Relaxed structures from a DFT study of Be in place of Al at the 180° domain wall on (11-20) in wurtzite AlN

They can include metastable forms and reference structures, such as a clean host or a free molecule. Learned potentials proposed many of the starting structures, and made any amorphous part.

The defect with the wall at one place (Al119BeN120, charge -1), relaxed in r2SCAN+rVV10:
240
Lattice="9.9454 0 0 0 10.7515 0 -0.0003 2.6871 23.3518" pbc="T T T"
N 2.793 2.965 0.816
Al 4.708 2.979 0.823
N 7.765 2.965 0.816
Al 9.681 2.979 0.823
N 0.306 4.744 0.816
Al 2.222 4.73 0.823
N 5.279 4.744 0.816
Al 7.195 4.73 0.823
N 2.793 8.341 0.817
N 7.765 8.341 0.816
Al 4.708 8.355 0.823
Al 9.681 8.355 0.823
N 0.306 10.12 0.817
Al 2.222 10.106 0.824
N 5.279 10.12 0.817
Al 7.195 10.106 0.823
Al 4.693 0.273 2.349
N 0.316 2.06 2.349
Al 2.207 2.06 2.348
N 5.288 2.06 2.35
Al 7.18 2.06 2.348
N 2.802 5.65 2.35
Al 4.693 5.649 2.347
N 7.775 5.649 2.35
Al 9.666 5.649 2.348
Al 2.207 7.437 2.348
N 5.288 7.436 2.35
Al 7.18 7.436 2.348
N 2.802 0.273 2.352
N 7.775 0.273 2.35
Al 9.666 0.273 2.35
N 0.315 7.436 2.35
N 2.797 2.958 3.9
Al 4.695 2.958 3.907
N 7.769 2.957 3.9
Al 9.668 2.959 3.908
N 0.31 4.752 3.9
Al 2.208 4.75 3.907
N 5.283 4.752 3.899
Al 7.182 4.75 3.907
N 2.796 8.333 3.901
Al 4.695 8.335 3.907
N 7.769 8.333 3.9
Al 9.668 8.336 3.909
N 0.31 10.128 3.903
Al 2.208 10.127 3.911
N 5.283 10.127 3.901
Al 7.182 10.126 3.909
N 0.31 2.064 5.452
Al 2.208 2.063 5.46
N 5.283 2.062 5.453
Al 7.182 2.062 5.461
N 2.797 5.647 5.453
Al 4.695 5.646 5.459
N 7.769 5.646 5.453
Al 9.668 5.647 5.461
N 0.309 7.44 5.456
Al 2.208 7.441 5.462
N 5.283 7.438 5.453
Al 7.182 7.44 5.461
N 2.795 11.022 5.457
Al 4.694 11.021 5.462
N 7.769 11.021 5.454
Al 9.668 11.021 5.469
N 2.799 2.959 7.004
Al 4.696 2.957 7.013
N 7.768 2.958 7.007
Al 9.667 2.957 7.015
Al 7.182 4.749 7.012
N 0.31 4.753 7.007
Al 2.208 4.751 7.012
N 5.283 4.751 7.005
N 2.796 8.334 7.007
Al 4.693 8.335 7.012
N 7.767 8.332 7.008
Al 9.667 8.337 7.02
N 0.307 10.128 7.015
Al 2.203 10.128 7.024
N 5.281 10.127 7.007
Al 7.182 10.128 7.017
N 0.319 2.058 8.546
Al 2.203 2.054 8.565
N 5.288 2.058 8.558
Al 7.184 2.057 8.575
Al 4.694 5.648 8.568
N 7.774 5.646 8.559
Al 9.665 5.648 8.575
N 2.802 5.655 8.555
N 0.311 7.436 8.565
Al 2.2 7.445 8.575
N 5.286 7.434 8.556
Al 7.179 7.435 8.573
N 2.794 11.022 8.568
Al 4.683 11.021 8.575
N 7.774 11.026 8.556
Al 9.671 11.02 8.607
Al 9.711 2.942 10.109
N 2.787 2.97 10.08
Al 4.698 2.973 10.092
N 7.783 2.954 10.095
N 0.307 4.73 10.088
Al 2.218 4.729 10.082
N 5.283 4.735 10.085
Al 7.204 4.712 10.09
N 7.762 8.339 10.09
N 2.783 8.355 10.092
Al 4.696 8.364 10.084
Al 9.685 8.389 10.103
N 0.28 10.144 10.135
Al 2.155 10.127 10.13
N 5.285 10.114 10.081
Al 7.205 10.11 10.097
Al 2.852 2.022 11.717
Al 7.93 1.997 11.725
N 9.827 1.981 11.708
N 4.785 2.053 11.717
N 7.298 5.649 11.717
Al 0.409 5.66 11.723
N 2.327 5.653 11.715
Al 5.384 5.666 11.719
Al 2.89 7.421 11.721
N 4.809 7.428 11.713
Al 7.874 7.414 11.721
N 9.783 7.419 11.715
N 2.299 11.034 11.729
Al 5.361 11.042 11.721
N 7.26 11.029 11.723
Be 0.462 11.051 11.729
Al 0.424 2.918 13.213
N 7.294 2.949 13.238
Al 5.401 2.95 13.227
Al 2.911 4.741 13.238
N 4.805 4.742 13.246
Al 7.89 4.732 13.234
N 9.778 4.728 13.243
N 2.315 8.333 13.248
Al 5.398 8.345 13.235
N 7.291 8.342 13.242
Al 0.422 8.376 13.214
Al 2.879 10.133 13.223
N 4.783 10.117 13.249
Al 7.932 10.133 13.209
N 9.804 10.151 13.193
N 2.316 2.965 13.253
Al 0.421 11.018 14.745
Al 2.91 2.058 14.789
N 4.811 2.06 14.795
Al 7.885 2.054 14.788
N 9.779 2.062 14.799
Al 0.423 5.645 14.781
N 2.322 5.645 14.796
Al 5.399 5.645 14.79
N 7.297 5.643 14.792
Al 2.908 7.439 14.788
N 4.809 7.436 14.794
Al 7.887 7.44 14.783
N 9.783 7.44 14.783
N 2.321 11.024 14.803
Al 5.398 11.016 14.782
N 7.296 11.015 14.786
Al 0.425 2.955 16.334
Al 5.397 2.955 16.338
N 7.295 2.957 16.347
Al 2.91 4.749 16.34
N 4.809 4.749 16.348
Al 7.885 4.748 16.338
N 9.782 4.75 16.346
Al 0.423 8.336 16.329
N 2.323 8.333 16.349
Al 5.397 8.333 16.339
N 7.295 8.332 16.346
Al 2.908 10.127 16.337
N 4.809 10.124 16.348
Al 7.887 10.126 16.329
N 9.783 10.127 16.335
N 2.324 2.958 16.35
Al 2.91 2.061 17.894
N 4.809 2.061 17.901
Al 7.884 2.061 17.892
N 9.782 2.062 17.899
Al 0.424 5.646 17.891
N 2.323 5.646 17.901
Al 5.397 5.644 17.894
N 7.295 5.645 17.899
Al 2.91 7.439 17.893
N 4.809 7.437 17.9
Al 7.884 7.438 17.891
N 9.782 7.439 17.896
Al 0.423 11.02 17.883
N 2.323 11.021 17.901
Al 5.398 11.019 17.892
N 7.296 11.02 17.896
Al 0.424 2.957 19.445
Al 5.397 2.957 19.446
Al 2.91 4.749 19.446
Al 7.883 4.749 19.445
Al 0.424 8.335 19.442
Al 5.397 8.334 19.445
Al 2.91 10.125 19.445
Al 7.884 10.125 19.442
N 9.782 10.127 19.449
N 2.323 2.956 19.454
N 7.295 2.956 19.453
N 4.809 4.75 19.453
N 9.782 4.751 19.452
N 2.322 8.332 19.453
N 7.295 8.332 19.452
N 4.809 10.126 19.453
Al 0.425 5.648 21.005
N 2.317 5.648 21.004
Al 5.398 5.647 21.006
N 7.29 5.648 21.003
Al 2.912 7.435 21.005
N 4.804 7.434 21.003
Al 7.885 7.435 21.004
N 9.776 7.435 21.002
Al 0.426 11.023 21.002
N 2.317 11.024 21.004
Al 5.399 11.023 21.005
N 7.29 11.024 21.002
Al 2.912 12.811 21.006
N 4.803 12.81 21.004
Al 7.885 12.811 21.005
N 9.776 12.81 21.003
Al 0.411 2.978 22.53
N 2.326 2.964 22.538
Al 5.383 2.978 22.53
N 7.299 2.964 22.537
Al 2.897 4.729 22.53
N 4.813 4.743 22.537
Al 7.87 4.729 22.53
N 9.785 4.743 22.536
N 2.326 8.34 22.537
N 7.299 8.34 22.536
Al 0.411 8.354 22.529
Al 5.384 8.354 22.53
Al 2.897 10.105 22.53
N 4.813 10.119 22.537
Al 7.87 10.105 22.529
N 9.786 10.119 22.535

The defect with the wall at one place (Al119BeN120, charge -1), relaxed in r2SCAN+rVV10:
240
Lattice="9.9454 0 0 0 10.7515 0 -0.0003 2.6871 23.3518" pbc="T T T"
N 2.8 2.965 0.819
Al 4.716 2.979 0.825
N 7.773 2.965 0.818
Al 9.689 2.979 0.825
N 0.314 4.744 0.818
Al 2.23 4.73 0.825
N 5.287 4.744 0.818
Al 7.203 4.73 0.824
N 2.8 8.341 0.819
N 7.773 8.341 0.818
Al 4.716 8.354 0.825
Al 9.689 8.355 0.825
N 0.314 10.12 0.82
Al 2.23 10.106 0.826
N 5.287 10.12 0.818
Al 7.203 10.106 0.825
Al 7.188 2.06 2.349
Al 4.701 5.648 2.349
Al 7.188 7.436 2.349
N 2.809 0.273 2.353
Al 4.701 0.272 2.35
N 7.783 0.273 2.351
Al 9.674 0.272 2.353
N 0.323 2.06 2.352
Al 2.215 2.06 2.35
N 5.296 2.059 2.351
N 2.81 5.649 2.352
N 7.783 5.649 2.351
Al 9.674 5.649 2.35
N 0.323 7.436 2.353
Al 2.215 7.436 2.35
N 5.296 7.435 2.351
N 2.804 2.957 3.902
Al 4.703 2.958 3.909
N 7.777 2.957 3.901
Al 9.676 2.958 3.91
Al 2.216 4.749 3.909
Al 7.19 4.75 3.908
N 0.318 4.752 3.902
N 5.291 4.751 3.901
N 2.804 8.332 3.903
Al 4.703 8.334 3.909
N 7.777 8.333 3.901
Al 9.676 8.335 3.912
N 0.318 10.128 3.906
Al 2.216 10.126 3.912
N 5.291 10.127 3.902
Al 7.19 10.126 3.909
N 0.318 2.063 5.455
Al 2.215 2.061 5.463
N 5.291 2.061 5.454
Al 7.19 2.061 5.461
N 2.804 5.645 5.455
Al 4.703 5.645 5.461
N 7.777 5.646 5.454
Al 9.676 5.646 5.463
N 0.317 7.439 5.458
Al 2.215 7.439 5.463
N 5.291 7.437 5.454
Al 7.19 7.439 5.461
N 2.803 11.02 5.459
Al 4.702 11.02 5.463
N 7.777 11.021 5.453
Al 9.676 11.02 5.472
N 2.805 2.957 7.008
Al 4.703 2.955 7.017
N 7.776 2.959 7.005
Al 9.675 2.955 7.021
Al 2.215 4.749 7.016
N 5.291 4.749 7.006
Al 7.19 4.749 7.014
N 0.317 4.751 7.008
N 2.804 8.332 7.009
Al 4.702 8.333 7.016
N 7.777 8.333 7.006
Al 9.677 8.336 7.025
N 0.316 10.127 7.019
Al 2.212 10.126 7.025
N 5.291 10.124 7.007
Al 7.192 10.128 7.018
N 0.321 2.062 8.556
Al 2.214 2.054 8.567
N 5.289 2.06 8.56
Al 7.19 2.058 8.566
N 2.803 5.643 8.563
Al 4.701 5.645 8.565
N 7.777 5.645 8.558
Al 9.677 5.645 8.573
N 0.316 7.44 8.571
Al 2.212 7.44 8.571
N 5.291 7.436 8.56
Al 7.192 7.439 8.566
N 2.803 11.015 8.569
Al 4.702 11.016 8.573
N 7.778 11.024 8.552
Al 9.679 11.018 8.61
N 2.805 2.949 10.117
Al 9.676 2.918 10.142
Al 4.699 2.95 10.128
N 7.784 2.965 10.102
N 0.322 4.728 10.112
Al 2.21 4.732 10.12
N 5.295 4.742 10.109
Al 7.189 4.741 10.117
N 2.809 8.342 10.112
Al 4.702 8.345 10.12
N 7.785 8.332 10.106
Al 9.677 8.375 10.14
Al 2.167 10.133 10.146
N 5.317 10.117 10.105
Al 7.221 10.133 10.132
N 0.296 10.151 10.162
N 0.273 1.981 11.647
Al 2.171 1.997 11.63
Al 7.248 2.022 11.638
N 5.315 2.053 11.638
N 2.802 5.649 11.638
Al 4.716 5.666 11.636
N 7.772 5.652 11.64
Al 9.691 5.66 11.632
N 0.316 7.419 11.64
Al 2.226 7.414 11.634
N 5.291 7.428 11.641
Al 7.209 7.421 11.633
N 2.84 11.029 11.632
Al 4.739 11.042 11.634
N 7.801 11.034 11.626
Be 9.637 11.05 11.626
Al 0.39 2.942 13.246
Al 7.945 10.127 13.225
N 9.819 10.144 13.22
N 2.317 2.954 13.26
Al 5.402 2.973 13.263
N 7.313 2.97 13.275
Al 2.896 4.712 13.265
N 4.817 4.736 13.27
Al 7.882 4.728 13.272
N 9.793 4.73 13.267
N 2.338 8.339 13.265
Al 0.415 8.389 13.252
Al 5.404 8.364 13.271
N 7.317 8.354 13.263
Al 2.895 10.11 13.258
N 4.816 10.114 13.274
Al 0.429 11.02 14.748
Al 2.916 2.056 14.78
N 4.812 2.057 14.797
Al 7.897 2.053 14.79
N 9.781 2.058 14.809
Al 0.435 5.648 14.78
N 2.326 5.646 14.797
Al 5.407 5.648 14.787
N 7.298 5.655 14.8
Al 2.921 7.435 14.782
N 4.814 7.433 14.799
Al 7.9 7.445 14.78
N 9.789 7.436 14.791
N 2.326 11.025 14.799
Al 5.417 11.021 14.781
N 7.306 11.022 14.787
Al 0.433 2.957 16.34
N 2.332 2.957 16.349
Al 5.404 2.957 16.342
Al 2.918 4.748 16.343
Al 7.892 4.75 16.343
N 9.79 4.753 16.348
Al 0.433 8.337 16.335
N 2.333 8.332 16.348
Al 5.407 8.335 16.343
N 7.304 8.334 16.348
Al 2.918 10.127 16.338
N 4.819 10.127 16.348
Al 7.897 10.127 16.331
N 9.793 10.128 16.34
N 7.301 2.959 16.351
N 4.816 4.751 16.35
Al 2.918 2.062 17.894
N 4.817 2.062 17.903
Al 7.892 2.063 17.895
N 9.79 2.063 17.903
Al 0.432 5.646 17.894
N 2.331 5.646 17.902
Al 5.405 5.645 17.896
N 7.303 5.647 17.902
Al 2.918 7.439 17.894
N 4.817 7.438 17.902
Al 7.892 7.44 17.893
N 9.791 7.439 17.899
Al 0.432 11.021 17.887
N 2.331 11.021 17.901
Al 5.406 11.02 17.893
N 7.305 11.021 17.898
Al 0.432 2.958 19.448
Al 5.405 2.958 19.448
Al 2.918 4.75 19.448
Al 7.891 4.75 19.448
Al 0.432 8.335 19.446
Al 5.405 8.335 19.448
Al 2.918 10.126 19.447
Al 7.892 10.126 19.445
N 2.331 2.957 19.456
N 7.303 2.957 19.456
N 4.817 4.751 19.456
N 9.79 4.752 19.455
N 2.331 8.333 19.455
N 7.304 8.333 19.454
N 4.817 10.127 19.455
N 9.79 10.128 19.452
Al 0.434 5.649 21.007
N 2.325 5.649 21.006
Al 5.406 5.648 21.008
N 7.298 5.649 21.005
Al 2.92 7.436 21.007
N 4.812 7.435 21.005
Al 7.893 7.436 21.007
N 9.785 7.436 21.004
Al 0.434 11.024 21.005
N 2.325 11.024 21.005
Al 5.407 11.024 21.007
N 7.298 11.024 21.004
Al 2.92 12.811 21.008
N 4.811 12.81 21.006
Al 7.893 12.811 21.007
N 9.784 12.811 21.006
Al 0.419 2.978 22.533
N 2.335 2.964 22.539
Al 5.391 2.978 22.532
N 7.307 2.965 22.539
Al 2.905 4.729 22.532
N 4.821 4.743 22.539
Al 7.878 4.729 22.532
N 9.794 4.743 22.539
N 2.335 8.34 22.539
N 7.307 8.341 22.538
Al 0.419 8.354 22.532
Al 5.392 8.354 22.532
Al 2.905 10.105 22.532
N 4.821 10.119 22.538
Al 7.878 10.106 22.531
N 9.794 10.119 22.538

The defect with the wall at one place (Al119BeN120, charge -1), relaxed in r2SCAN+rVV10:
240
Lattice="9.9454 0 0 0 10.7515 0 -0.0003 2.6871 23.3518" pbc="T T T"
N 2.8 2.966 0.818
Al 4.716 2.978 0.825
N 7.773 2.966 0.818
Al 9.689 2.979 0.825
N 0.314 4.744 0.818
Al 2.23 4.731 0.825
N 5.287 4.743 0.818
Al 7.203 4.731 0.825
N 2.8 8.341 0.818
N 7.774 8.341 0.819
Al 4.716 8.354 0.825
Al 9.689 8.355 0.826
N 0.314 10.12 0.82
Al 2.23 10.106 0.826
N 5.287 10.119 0.819
Al 7.203 10.106 0.826
Al 7.189 2.06 2.349
Al 4.702 5.648 2.349
Al 7.189 7.436 2.35
N 2.811 0.273 2.353
Al 4.702 0.272 2.35
N 7.784 0.274 2.352
Al 9.675 0.273 2.352
N 0.325 2.06 2.352
Al 2.216 2.06 2.35
N 5.297 2.059 2.351
N 2.811 5.649 2.351
N 7.784 5.65 2.351
Al 9.675 5.649 2.35
N 0.325 7.436 2.353
Al 2.216 7.436 2.35
N 5.297 7.435 2.351
N 2.807 2.957 3.902
Al 4.705 2.958 3.909
N 7.779 2.957 3.901
Al 9.678 2.958 3.91
Al 2.218 4.75 3.909
Al 7.192 4.75 3.909
N 0.32 4.752 3.902
N 5.293 4.751 3.901
N 2.807 8.333 3.902
Al 4.705 8.334 3.909
N 7.78 8.333 3.901
Al 9.678 8.335 3.912
N 0.32 10.128 3.905
Al 2.218 10.126 3.912
N 5.293 10.127 3.901
Al 7.192 10.126 3.91
N 0.321 2.063 5.454
Al 2.219 2.062 5.462
N 5.294 2.062 5.453
Al 7.193 2.062 5.461
N 2.807 5.646 5.455
Al 4.706 5.645 5.46
N 7.78 5.646 5.454
Al 9.679 5.646 5.463
N 0.321 7.439 5.457
Al 2.219 7.439 5.463
N 5.294 7.438 5.454
Al 7.193 7.439 5.462
N 2.808 11.021 5.457
Al 4.706 11.02 5.463
N 7.781 11.021 5.454
Al 9.68 11.021 5.471
N 2.81 2.958 7.006
Al 4.707 2.956 7.015
N 7.781 2.959 7.004
Al 9.68 2.955 7.019
Al 2.219 4.749 7.015
N 5.295 4.75 7.006
Al 7.194 4.75 7.014
N 0.321 4.751 7.008
N 2.809 8.333 7.008
Al 4.707 8.334 7.015
N 7.782 8.333 7.007
Al 9.681 8.336 7.023
N 0.321 10.128 7.016
Al 2.218 10.127 7.023
N 5.296 10.124 7.006
Al 7.197 10.127 7.019
N 0.327 2.061 8.554
Al 2.221 2.057 8.569
N 5.297 2.061 8.557
Al 7.198 2.058 8.567
N 2.808 5.645 8.561
Al 4.706 5.645 8.567
N 7.781 5.646 8.558
Al 9.681 5.644 8.574
N 0.321 7.438 8.568
Al 2.217 7.441 8.572
N 5.296 7.436 8.558
Al 7.197 7.44 8.57
N 2.812 11.019 8.565
Al 4.711 11.016 8.574
N 7.785 11.024 8.554
Al 9.686 11.017 8.608
Al 9.685 2.919 10.136
N 2.811 2.95 10.116
Al 4.71 2.95 10.119
N 7.784 2.958 10.105
N 0.321 4.735 10.113
Al 2.217 4.738 10.115
N 5.296 4.747 10.111
Al 7.197 4.742 10.113
N 2.811 8.339 10.113
Al 4.71 8.344 10.113
N 7.784 8.328 10.112
Al 9.685 8.369 10.132
Al 2.18 10.136 10.133
N 5.319 10.124 10.11
Al 7.236 10.138 10.136
N 0.304 10.146 10.153
N 0.305 1.998 11.658
Al 2.176 2.027 11.664
Al 7.231 2.029 11.663
N 5.323 2.055 11.658
N 2.813 5.647 11.66
Al 4.703 5.648 11.665
N 7.784 5.647 11.66
Al 9.678 5.642 11.666
N 0.328 7.425 11.662
Al 2.215 7.436 11.665
N 5.299 7.432 11.66
Al 7.192 7.437 11.665
N 2.842 11.022 11.658
Al 4.722 11.022 11.664
N 7.841 11.026 11.657
Be 9.648 11.022 11.665
N 0.283 10.151 13.144
Al 9.693 2.937 13.158
N 2.804 2.956 13.183
Al 4.72 2.968 13.175
N 7.773 2.965 13.195
N 0.312 4.723 13.19
Al 2.225 4.715 13.178
N 5.288 4.738 13.192
Al 7.206 4.722 13.182
N 7.772 8.338 13.191
N 2.802 8.352 13.187
Al 4.72 8.367 13.18
Al 9.688 8.393 13.162
Al 2.179 10.114 13.151
N 5.319 10.116 13.187
Al 7.257 10.126 13.163
Al 2.899 2.032 14.813
N 4.817 2.048 14.821
Al 7.882 2.045 14.821
N 9.789 2.056 14.828
Al 0.412 5.665 14.811
N 2.33 5.653 14.816
Al 5.389 5.667 14.818
N 7.304 5.655 14.822
Al 2.898 7.421 14.811
N 4.814 7.429 14.819
Al 7.883 7.42 14.813
N 9.795 7.433 14.811
Al 0.394 11.036 14.781
N 2.32 11.026 14.811
Al 5.403 11.036 14.811
N 7.313 11.033 14.827
Al 0.432 2.959 16.338
Al 5.402 2.958 16.338
Al 2.916 4.747 16.337
Al 7.891 4.748 16.341
Al 0.43 8.338 16.333
Al 5.403 8.337 16.337
Al 2.912 10.126 16.327
N 4.807 10.122 16.348
Al 7.893 10.123 16.341
N 9.781 10.122 16.347
N 2.324 2.961 16.351
N 7.292 2.964 16.356
N 4.807 4.746 16.352
N 9.781 4.748 16.353
N 2.322 8.336 16.351
N 7.295 8.336 16.352
Al 2.914 2.061 17.896
N 4.812 2.062 17.903
Al 7.887 2.062 17.899
N 9.785 2.063 17.904
Al 0.428 5.647 17.897
N 2.327 5.645 17.901
Al 5.401 5.646 17.898
N 7.299 5.646 17.904
Al 2.914 7.439 17.896
N 4.813 7.438 17.902
Al 7.888 7.438 17.897
N 9.786 7.439 17.9
Al 0.428 11.021 17.89
N 2.327 11.02 17.899
Al 5.399 11.02 17.895
N 7.298 11.021 17.904
Al 0.428 2.958 19.448
Al 5.401 2.957 19.448
Al 2.915 4.75 19.448
Al 7.888 4.75 19.449
Al 0.428 8.335 19.446
Al 5.401 8.334 19.448
Al 2.914 10.126 19.445
Al 7.888 10.126 19.448
N 2.327 2.957 19.456
N 7.3 2.957 19.457
N 4.813 4.75 19.456
N 9.786 4.751 19.456
N 2.327 8.332 19.455
N 7.3 8.333 19.456
N 4.813 10.126 19.455
N 9.787 10.128 19.454
Al 0.431 5.648 21.008
N 2.323 5.649 21.006
Al 5.404 5.648 21.008
N 7.295 5.649 21.006
Al 2.917 7.436 21.007
N 4.809 7.435 21.006
Al 7.891 7.436 21.008
N 9.782 7.435 21.005
Al 0.431 11.024 21.006
N 2.323 11.024 21.005
Al 5.404 11.023 21.007
N 7.295 11.025 21.006
Al 2.917 12.811 21.008
N 4.809 12.81 21.006
Al 7.891 12.811 21.009
N 9.782 12.811 21.007
Al 0.417 2.978 22.533
N 2.333 2.965 22.539
Al 5.39 2.978 22.533
N 7.306 2.965 22.54
Al 2.904 4.73 22.532
N 4.819 4.742 22.539
Al 7.877 4.73 22.533
N 9.792 4.743 22.539
N 2.333 8.341 22.539
N 7.306 8.341 22.539
Al 0.417 8.354 22.532
Al 5.39 8.354 22.532
Al 2.904 10.106 22.532
N 4.819 10.119 22.538
Al 7.877 10.106 22.533
N 9.793 10.119 22.539

The defect with the wall at one place (Al119BeN120, charge -1), relaxed in r2SCAN+rVV10:
240
Lattice="9.9454 0 0 0 10.7515 0 -0.0003 2.6871 23.3518" pbc="T T T"
N 2.8 2.966 0.819
Al 4.716 2.979 0.825
N 7.773 2.966 0.818
Al 9.689 2.979 0.825
N 0.314 4.744 0.818
Al 2.229 4.731 0.825
N 5.287 4.743 0.818
Al 7.202 4.731 0.825
N 2.8 8.341 0.819
N 7.773 8.341 0.818
Al 4.716 8.354 0.825
Al 9.689 8.354 0.825
N 0.314 10.12 0.82
Al 2.229 10.106 0.826
N 5.287 10.119 0.819
Al 7.202 10.106 0.825
Al 7.189 2.06 2.349
Al 4.702 5.648 2.349
Al 7.189 7.436 2.35
N 2.811 0.274 2.353
Al 4.702 0.272 2.35
N 7.784 0.274 2.352
Al 9.675 0.273 2.353
N 0.325 2.06 2.352
Al 2.216 2.06 2.35
N 5.297 2.059 2.351
N 2.811 5.65 2.352
N 7.784 5.65 2.351
Al 9.675 5.649 2.35
N 0.324 7.436 2.352
Al 2.216 7.437 2.35
N 5.297 7.435 2.351
N 2.807 2.957 3.902
Al 4.705 2.958 3.909
N 7.78 2.958 3.901
Al 9.678 2.958 3.91
Al 7.192 4.75 3.908
N 0.32 4.752 3.902
Al 2.218 4.75 3.909
N 5.293 4.751 3.901
N 2.807 8.333 3.902
Al 4.705 8.335 3.909
N 7.78 8.333 3.901
Al 9.678 8.335 3.912
N 0.32 10.128 3.905
Al 2.218 10.126 3.912
N 5.293 10.127 3.902
Al 7.192 10.126 3.91
N 0.322 2.063 5.455
Al 2.219 2.062 5.463
N 5.295 2.062 5.454
Al 7.194 2.062 5.461
N 2.808 5.646 5.455
Al 4.706 5.646 5.46
N 7.78 5.646 5.454
Al 9.679 5.647 5.463
N 0.321 7.44 5.457
Al 2.219 7.44 5.463
N 5.294 7.438 5.454
Al 7.194 7.439 5.462
N 2.807 11.021 5.458
Al 4.706 11.02 5.463
N 7.781 11.021 5.454
Al 9.68 11.021 5.471
N 2.81 2.958 7.007
Al 4.707 2.956 7.016
N 7.781 2.959 7.004
Al 9.68 2.956 7.019
Al 2.219 4.75 7.016
N 5.295 4.75 7.006
Al 7.194 4.75 7.014
N 0.322 4.752 7.008
N 2.809 8.333 7.008
Al 4.707 8.334 7.015
N 7.782 8.333 7.006
Al 9.681 8.337 7.024
N 0.322 10.128 7.018
Al 2.218 10.127 7.024
N 5.296 10.125 7.007
Al 7.197 10.127 7.019
N 0.328 2.062 8.554
Al 2.221 2.057 8.568
N 5.297 2.06 8.557
Al 7.197 2.058 8.566
N 2.809 5.646 8.561
Al 4.707 5.646 8.566
N 7.782 5.645 8.558
Al 9.682 5.645 8.573
N 0.322 7.44 8.568
Al 2.218 7.442 8.572
N 5.297 7.436 8.558
Al 7.198 7.44 8.569
N 2.812 11.019 8.566
Al 4.711 11.016 8.574
N 7.785 11.024 8.554
Al 9.686 11.018 8.609
Al 4.711 2.949 10.122
Al 9.686 2.919 10.137
N 2.812 2.951 10.115
N 7.785 2.958 10.104
N 0.323 4.734 10.111
Al 2.218 4.739 10.116
N 5.297 4.747 10.109
Al 7.198 4.742 10.114
N 2.812 8.341 10.112
Al 4.711 8.344 10.115
N 7.785 8.329 10.11
Al 9.687 8.37 10.134
Al 2.181 10.138 10.138
N 5.32 10.124 10.109
Al 7.237 10.138 10.137
N 0.303 10.15 10.157
N 0.302 2.004 11.661
Al 2.179 2.029 11.659
Al 7.235 2.03 11.659
N 5.319 2.06 11.662
N 2.811 5.643 11.661
Al 4.708 5.646 11.659
N 7.782 5.642 11.661
Al 9.682 5.64 11.659
N 0.327 7.427 11.661
Al 2.22 7.438 11.659
N 5.297 7.436 11.661
Al 7.198 7.438 11.659
N 2.84 11.019 11.661
Al 4.726 11.021 11.659
N 7.833 11.02 11.661
Be 9.653 11.022 11.656
Al 9.681 2.921 13.187
N 2.813 2.954 13.205
Al 4.705 2.952 13.204
N 7.787 2.962 13.215
N 0.325 4.731 13.208
Al 2.213 4.736 13.209
N 5.299 4.743 13.21
Al 7.193 4.739 13.211
N 2.814 8.344 13.207
Al 4.706 8.346 13.21
N 7.788 8.332 13.209
Al 9.682 8.371 13.191
N 0.306 10.143 13.163
Al 2.176 10.135 13.188
N 5.322 10.12 13.21
Al 7.23 10.135 13.185
Al 2.226 2.035 14.726
Al 7.205 2.039 14.729
N 0.315 2.051 14.745
N 5.287 2.053 14.742
N 2.799 5.653 14.739
Al 4.715 5.666 14.729
N 7.772 5.654 14.742
Al 9.689 5.665 14.721
N 0.312 7.431 14.731
Al 2.225 7.42 14.722
N 5.288 7.429 14.741
Al 7.207 7.421 14.727
N 2.803 11.025 14.732
Al 4.72 11.036 14.721
N 7.771 11.031 14.744
Al 9.688 11.036 14.685
Al 0.414 2.976 16.366
N 2.332 2.965 16.372
Al 5.387 2.977 16.369
N 7.302 2.967 16.375
Al 2.9 4.729 16.369
N 4.816 4.742 16.373
Al 7.877 4.73 16.37
N 9.791 4.743 16.371
N 2.33 8.34 16.37
N 7.305 8.344 16.373
Al 0.413 8.356 16.361
Al 5.391 8.355 16.369
Al 2.899 10.106 16.361
N 4.815 10.117 16.372
Al 7.883 10.109 16.364
N 9.794 10.12 16.361
Al 2.915 2.059 17.892
Al 7.889 2.06 17.893
N 9.78 2.059 17.905
Al 0.43 5.649 17.892
N 2.321 5.649 17.905
Al 5.403 5.648 17.893
N 7.294 5.65 17.905
Al 2.915 7.437 17.891
N 4.808 7.434 17.904
Al 7.89 7.437 17.892
N 9.781 7.435 17.902
Al 0.429 11.023 17.884
N 2.321 11.024 17.902
Al 5.403 11.022 17.891
N 7.295 11.025 17.904
N 4.807 12.81 17.905
Al 0.428 2.958 19.449
Al 2.914 4.749 19.45
Al 7.887 4.749 19.45
Al 0.428 8.335 19.447
Al 5.401 8.335 19.45
Al 2.914 10.125 19.447
Al 7.888 10.125 19.448
N 2.326 2.956 19.456
Al 5.401 2.958 19.45
N 7.299 2.957 19.456
N 4.812 4.751 19.456
N 9.785 4.752 19.455
N 2.326 8.332 19.455
N 7.299 8.332 19.456
N 4.812 10.127 19.455
N 9.786 10.128 19.452
Al 0.43 5.648 21.007
N 2.322 5.649 21.006
Al 5.403 5.648 21.008
N 7.295 5.649 21.006
Al 2.916 7.436 21.007
N 4.808 7.434 21.006
Al 7.889 7.436 21.007
N 9.781 7.435 21.005
Al 0.43 11.023 21.005
N 2.322 11.025 21.005
Al 5.403 11.023 21.007
N 7.295 11.025 21.006
Al 2.916 12.812 21.008
N 4.808 12.81 21.006
Al 7.889 12.812 21.008
N 9.781 12.81 21.006
Al 0.417 2.978 22.533
N 2.332 2.965 22.54
Al 5.389 2.978 22.533
N 7.305 2.965 22.539
Al 2.903 4.73 22.533
N 4.819 4.743 22.539
Al 7.876 4.73 22.533
N 9.792 4.743 22.539
N 2.333 8.341 22.539
N 7.305 8.341 22.539
Al 0.417 8.354 22.532
Al 5.39 8.354 22.532
Al 2.903 10.106 22.532
N 4.819 10.119 22.539
Al 7.876 10.106 22.532
N 9.792 10.119 22.538
